Relaxed surfaces of GeTe3 (Pmm2)

Miller indices refer to the conventional cell with roughly a = 4.3 Å, b = 6.3 Å, c = 4.5 Å. A slab's termination, or an adsorbate's site, needn't be the most stable one. Unless it was free, the lattice is the bulk crystal's, which may come from another functional.

A (010) slab (3 Ge and 9 Te atoms), relaxed in r2SCAN+rVV10 with the first 4 atoms held:
12
Lattice="4.214 0 0 0 4.5981 0 0 0 29.7681" pbc="T T F"
Ge 0 0.003 13.333
Te 2.107 1.886 13.333
Te 2.107 2.083 16.435
Te 0 4.417 16.435
Te 2.107 1.71 7.255
Ge 0 4.467 7.412
Te 0 4.367 10.203
Te 2.107 2.036 10.254
Te 2.107 2.515 19.436
Ge 0 0.645 19.713
Te 0 0.844 22.47
Te 2.107 3.113 22.562

A (010) slab (6 Ge and 18 Te atoms), relaxed in r2SCAN+rVV10 with the first 12 atoms held:
24
Lattice="4.214 0 0 0 9.1962 0 0 0 32.8697" pbc="T T F"
Ge 0 0.003 13.333
Te 2.107 1.886 13.333
Ge 0 4.601 13.333
Te 2.107 6.484 13.333
Te 2.107 2.083 16.435
Te 0 4.417 16.435
Te 2.107 6.681 16.435
Te 0 9.015 16.435
Ge 0 0.003 19.536
Te 2.107 1.886 19.536
Ge 0 4.601 19.536
Te 2.107 6.484 19.536
Te 2.107 6.124 7.409
Ge 0 4.308 7.614
Te 2.107 2.008 9.994
Te 2.107 6.689 10.293
Te 0 9.055 10.335
Te 0 4.287 10.362
Te 0 4.457 22.534
Te 0 8.885 22.507
Te 2.107 2.091 22.576
Te 2.107 6.606 22.876
Ge 0 8.906 25.256
Te 2.107 1.526 25.461

A (021) slab (6 Ge and 18 Te atoms), relaxed in r2SCAN+rVV10 with the first 8 atoms held:
24
Lattice="4.214 0 0 0 11.0928 0 0 0 28.3827" pbc="T T F"
Te 0 9.208 12.273
Ge 0 3.814 12.375
Te 2.107 5.375 13.428
Te 2.107 11.085 13.539
Te 0 1.928 14.844
Ge 0 7.626 14.946
Te 2.107 9.187 15.999
Te 2.107 3.805 16.11
Te 0 1.529 7.318
Ge 0 7.012 7.463
Te 2.107 3.468 8.164
Te 2.107 8.62 8.356
Te 0 5.214 9.55
Ge 0 0.114 9.679
Te 2.107 1.535 10.963
Te 2.107 7.34 11.101
Te 0 5.685 17.414
Ge 0 0.429 17.618
Te 2.107 2.052 18.637
Te 2.107 8.063 18.955
Ge 0 4.507 19.922
Te 0 9.955 20.235
Te 2.107 6.024 20.98
Te 2.107 0.66 21.343

A (120) slab (6 Ge and 18 Te atoms), relaxed in r2SCAN+rVV10 with the first 10 atoms held:
24
Lattice="4.5981 0 0 0 10.4648 0 0 0 29.2477" pbc="T T F"
Ge 0.003 3.677 12.126
Te 4.417 8.91 12.126
Te 1.886 1.98 13.375
Te 2.083 7.213 13.375
Ge 0.003 0.283 14.624
Te 4.417 5.516 14.624
Te 2.083 3.819 15.873
Te 1.886 9.051 15.873
Te 4.417 2.122 17.122
Ge 0.003 7.354 17.122
Te 2.097 2.341 7.011
Ge 0.266 0.331 7.19
Te 1.867 8.91 8.563
Te 3.86 1.891 9.212
Ge 0.01 7.297 9.84
Te 1.845 0.363 10.824
Te 1.853 5.404 10.939
Te 1.962 5.621 18.25
Te 1.925 0.65 18.587
Te 4.4 8.933 19.525
Ge 4.515 3.936 19.709
Te 1.951 2.419 20.777
Te 2.37 7.266 20.868
Te 4.274 5.446 21.941

A (111) slab (6 Ge and 18 Te atoms), relaxed in r2SCAN+rVV10 with the first 8 atoms held:
24
Lattice="6.237 0 0 2.8472 6.9377 0 0 0 29.6697" pbc="T T F"
Te 2.959 2.839 12.686
Te 6.104 2.828 12.707
Te 2.814 5.672 13.955
Ge 6.239 5.546 14.206
Te 3.257 1.437 15.484
Te 6.349 1.447 15.463
Te 6.203 4.28 16.733
Ge 3.392 4.155 16.984
Te 2.698 5.508 7.268
Te 5.823 5.649 7.406
Te 5.938 1.286 8.482
Ge 3.099 1.185 8.706
Te 5.892 4.042 9.823
Te 2.796 4.284 9.97
Ge 0.036 0.025 11.239
Te 2.888 0.143 11.275
Te 3.449 0.073 18.096
Te 0.353 0.127 18.17
Ge 6.686 2.618 19.641
Te 3.287 2.97 19.656
Te 6.539 5.778 20.999
Te 3.373 5.582 21.278
Ge 3.757 1.385 21.983
Te 6.479 1.512 22.121

A (011) slab (4 Ge and 12 Te atoms), relaxed in r2SCAN+rVV10 with the first 6 atoms held:
16
Lattice="4.214 0 0 0 7.7216 0 0 0 28.8488" pbc="T T F"
Te 2.107 6.47 12.643
Ge 0 2.74 12.818
Te 2.107 3.861 14.331
Te 0 0.139 14.518
Te 2.107 1.487 16.337
Ge 0 5.478 16.512
Te 0 2.824 7.49
Te 2.107 4.374 8.779
Ge 0 0.524 9.103
Te 2.107 1.336 10.72
Te 0 5.021 10.955
Te 0 2.766 18.148
Te 2.107 6.374 18.074
Ge 0 0.472 19.928
Te 2.107 4.078 20.038
Te 2.107 1.428 21.431

A (110) slab (5 Ge and 15 Te atoms), relaxed in r2SCAN+rVV10 with the first 8 atoms held:
20
Lattice="4.5981 0 0 0 7.4992 0 0 0 29.946" pbc="T T F"
Te 2.083 1.382 12.359
Ge 0.003 5.131 12.359
Te 4.417 0.198 14.102
Te 1.886 3.947 14.102
Ge 0.003 2.763 15.844
Te 2.083 6.513 15.844
Te 1.886 1.579 17.587
Te 4.417 5.329 17.587
Te 4.525 5.225 7.208
Te 1.84 1.108 7.342
Te 1.821 3.666 8.66
Ge 4.584 7.419 8.912
Te 4.252 2.699 10.668
Te 1.898 6.193 10.7
Ge 0.017 0.196 19.243
Te 1.891 3.96 19.433
Te 1.91 6.729 20.921
Te 3.914 3.241 21.479
Ge 0.292 5.466 22.792
Te 2.069 3.589 23.635

A (001) slab (6 Ge and 18 Te atoms), relaxed in r2SCAN+rVV10 with the first 12 atoms held:
24
Lattice="7.4992 0 0 2.7632 6.9716 0 0 0 28.0542" pbc="T T F"
Te 6.315 1.743 11.53
Te 3.947 5.229 11.53
Te 3.75 0 11.728
Te 1.382 3.486 11.728
Te 2.566 1.743 14.062
Te 7.697 5.229 14.062
Ge 0 0 14.245
Ge 5.131 3.486 14.245
Te 6.315 1.743 16.128
Te 3.947 5.229 16.128
Te 3.75 0 16.326
Te 1.382 3.486 16.326
Te 1.382 3.486 7.508
Te 2.574 1.73 9.35
Te 7.688 5.241 9.35
Ge 0 0 9.644
Ge 5.131 3.486 9.644
Ge 0 0 18.786
Te 2.509 1.826 18.752
Ge 5.131 3.486 18.786
Te 7.753 5.145 18.752
Te 6.258 1.704 20.568
Te 4.004 5.267 20.568
Te 3.75 0 20.676
